Relaxed structures from a DFT study of these cases:
- Pt in place of one Al atom in the top plane of the Al/Ni-terminated NiAl(110) surface
- Pt in place of one Al atom 2.1 Å below the Al/Ni-terminated NiAl(110) surface
- Pt in place of one Al atom 4.2 Å below the Al/Ni-terminated NiAl(110) surface

They can include metastable forms, forms that only their symmetry keeps from distorting, and reference structures, such as a clean host or a free molecule. Many lattices were held, and may come from another functional. Learned potentials proposed many of the starting structures, and made any amorphous part.

A slab (35 Al, 36 Ni and 1 Pt atoms), relaxed in rev-vdW-DF2 with the first 24 atoms held:
72
Lattice="8.6358 0 0 -2.8786 8.1419 0 0 0 23.7" pbc="T T F"
Ni 0 0 5.5
Al 6.237 0.678 5.5
Ni 3.838 1.357 5.5
Al 1.439 2.035 5.5
Ni -0.96 2.714 5.5
Al 5.277 3.392 5.5
Ni 2.879 4.071 5.5
Al 0.48 4.75 5.5
Ni -1.919 5.428 5.5
Al 4.318 6.106 5.5
Ni 1.919 6.785 5.5
Al -0.48 7.463 5.5
Al 4.318 0 7.535
Ni 1.919 0.678 7.535
Al -0.48 1.357 7.535
Ni 5.757 2.035 7.535
Al 3.358 2.714 7.535
Ni 0.959 3.392 7.535
Al -1.439 4.071 7.535
Ni 4.798 4.75 7.535
Al 2.399 5.428 7.535
Ni 0 6.106 7.535
Al -2.399 6.785 7.535
Ni 3.838 7.463 7.535
Al 6.239 0.678 9.571
Ni 3.838 1.357 9.561
Al 1.438 2.037 9.571
Ni -0.958 2.719 9.57
Al 5.278 3.396 9.573
Ni 2.882 4.066 9.551
Al 0.481 4.75 9.57
Ni -1.919 5.428 9.575
Al 4.317 6.106 9.57
Ni 1.916 6.79 9.551
Al -0.48 7.46 9.573
Ni 5.756 8.137 9.57
Al 4.312 0.019 11.59
Ni 1.908 0.674 11.609
Al -0.479 1.357 11.596
Ni 5.769 2.041 11.609
Al 3.365 2.696 11.59
Ni 0.957 3.402 11.619
Al -1.436 4.078 11.607
Ni 4.793 4.758 11.625
Al 2.399 5.428 11.566
Ni 0.004 6.099 11.625
Al 6.234 6.778 11.607
Ni 3.841 7.455 11.619
Ni 2.891 4.021 13.523
Ni 1.905 6.835 13.524
Al 6.243 0.69 13.642
Al 1.432 2.025 13.642
Ni -0.954 2.721 13.609
Al 5.286 3.392 13.646
Ni -1.919 5.428 13.628
Al -0.488 7.465 13.646
Ni 5.751 8.135 13.609
Ni 3.838 1.358 13.677
Al 0.516 4.766 13.695
Al 4.281 6.09 13.695
Ni 1.977 0.705 15.585
Ni 5.698 2.011 15.585
Ni 0.885 3.323 15.596
Ni 4.894 4.746 15.607
Ni -0.097 6.111 15.606
Ni 3.912 7.534 15.595
Pt 2.399 5.428 15.664
Al -0.48 1.358 15.763
Al 3.31 2.853 15.767
Al 7.18 4.035 15.757
Al -2.382 6.824 15.756
Al 1.486 8.005 15.767

A slab (35 Al, 36 Ni and 1 Pt atoms), relaxed in rev-vdW-DF2 with the first 24 atoms held:
72
Lattice="8.6358 0 0 -2.8786 8.1419 0 0 0 23.7" pbc="T T F"
Ni 0 0 5.5
Al 6.237 0.678 5.5
Ni 3.838 1.357 5.5
Al 1.439 2.035 5.5
Ni -0.96 2.714 5.5
Al 5.277 3.392 5.5
Ni 2.879 4.071 5.5
Al 0.48 4.75 5.5
Ni -1.919 5.428 5.5
Al 4.318 6.106 5.5
Ni 1.919 6.785 5.5
Al -0.48 7.463 5.5
Al 4.318 0 7.535
Ni 1.919 0.678 7.535
Al -0.48 1.357 7.535
Ni 5.757 2.035 7.535
Al 3.358 2.714 7.535
Ni 0.959 3.392 7.535
Al -1.439 4.071 7.535
Ni 4.798 4.75 7.535
Al 2.399 5.428 7.535
Ni 0 6.106 7.535
Al -2.399 6.785 7.535
Ni 3.838 7.463 7.535
Ni 0.016 0.011 9.545
Al 6.241 0.663 9.544
Al 4.314 6.122 9.544
Ni 1.902 6.774 9.545
Ni 3.832 1.367 9.58
Al 1.447 2.044 9.576
Ni -0.958 2.722 9.581
Al 5.277 3.392 9.563
Ni 2.877 4.063 9.581
Al 0.472 4.74 9.576
Ni -1.914 5.417 9.58
Al -0.48 7.463 9.568
Ni 5.784 1.94 11.515
Ni 4.77 4.844 11.515
Ni 1.948 0.703 11.606
Al -0.457 1.345 11.59
Ni 0.959 3.393 11.621
Al 2.376 5.441 11.59
Ni -0.03 6.082 11.606
Al -2.394 6.817 11.588
Ni 3.838 7.463 11.6
Al 1.434 8.11 11.588
Al 3.426 2.746 11.677
Al 7.128 4.039 11.677
Ni 8.629 0 13.632
Al 6.231 0.704 13.62
Ni 3.818 1.244 13.643
Ni -0.862 2.639 13.644
Pt 5.278 3.393 13.619
Ni 2.782 4.147 13.643
Ni -1.897 5.541 13.644
Al 4.326 6.081 13.62
Ni 1.928 6.786 13.632
Al 1.463 2.029 13.651
Al 0.458 4.757 13.652
Al -0.479 7.463 13.656
Ni 1.945 0.694 15.601
Ni 5.805 1.899 15.621
Ni 0.96 3.393 15.588
Ni 4.752 4.886 15.621
Ni -0.025 6.092 15.601
Ni 3.839 7.463 15.569
Al 3.422 2.742 15.657
Al 7.134 4.044 15.658
Al -0.45 1.343 15.814
Al 2.37 5.441 15.814
Al -2.393 6.822 15.815
Al 1.434 8.106 15.813

A slab (35 Al, 36 Ni and 1 Pt atoms), relaxed in rev-vdW-DF2 with the first 24 atoms held:
72
Lattice="8.6358 0 0 -2.8786 8.1419 0 0 0 23.7" pbc="T T F"
Ni 0 0 5.5
Al 6.237 0.678 5.5
Ni 3.838 1.357 5.5
Al 1.439 2.035 5.5
Ni -0.96 2.714 5.5
Al 5.277 3.392 5.5
Ni 2.879 4.071 5.5
Al 0.48 4.75 5.5
Ni -1.919 5.428 5.5
Al 4.318 6.106 5.5
Ni 1.919 6.785 5.5
Al -0.48 7.463 5.5
Al 4.318 0 7.535
Ni 1.919 0.678 7.535
Al -0.48 1.357 7.535
Ni 5.757 2.035 7.535
Al 3.358 2.714 7.535
Ni 0.959 3.392 7.535
Al -1.439 4.071 7.535
Ni 4.798 4.75 7.535
Al 2.399 5.428 7.535
Ni 0 6.106 7.535
Al -2.399 6.785 7.535
Ni 3.838 7.463 7.535
Ni 3.866 1.273 9.479
Ni 2.852 4.155 9.479
Ni 0.028 0.022 9.553
Al 6.255 0.67 9.564
Al 1.505 2.064 9.64
Ni -0.959 2.714 9.568
Al 5.212 3.364 9.639
Al 0.462 4.757 9.564
Ni 6.689 5.405 9.554
Al 4.322 6.13 9.565
Ni 1.919 6.785 9.591
Al -0.484 7.44 9.565
Al 4.294 0.068 11.607
Ni 1.864 0.56 11.624
Al -0.46 1.342 11.604
Ni 5.874 1.973 11.619
Pt 3.356 2.713 11.608
Ni 0.84 3.454 11.62
Al 7.175 4.084 11.604
Ni 4.85 4.865 11.623
Al 2.421 5.359 11.607
Ni 0.027 6.116 11.616
Al 6.236 6.784 11.608
Ni 3.809 7.452 11.616
Ni 0.025 0.022 13.648
Al 1.512 2.067 13.581
Ni 7.675 2.713 13.625
Al 5.203 3.359 13.581
Ni 6.69 5.405 13.648
Ni 1.918 6.784 13.603
Al 6.259 0.663 13.665
Ni 3.869 1.254 13.731
Ni 2.846 4.172 13.73
Al 0.456 4.764 13.665
Al 4.32 6.138 13.67
Al -0.484 7.43 13.67
Ni 1.911 0.695 15.565
Ni 5.754 2.051 15.561
Ni 0.961 3.375 15.561
Ni 4.804 4.731 15.565
Ni -0.018 6.095 15.608
Ni 3.855 7.474 15.608
Al -0.476 1.369 15.774
Al 3.358 2.713 15.773
Al 7.191 4.057 15.774
Al 2.391 5.447 15.796
Al -2.399 6.784 15.787
Al 1.445 8.121 15.797
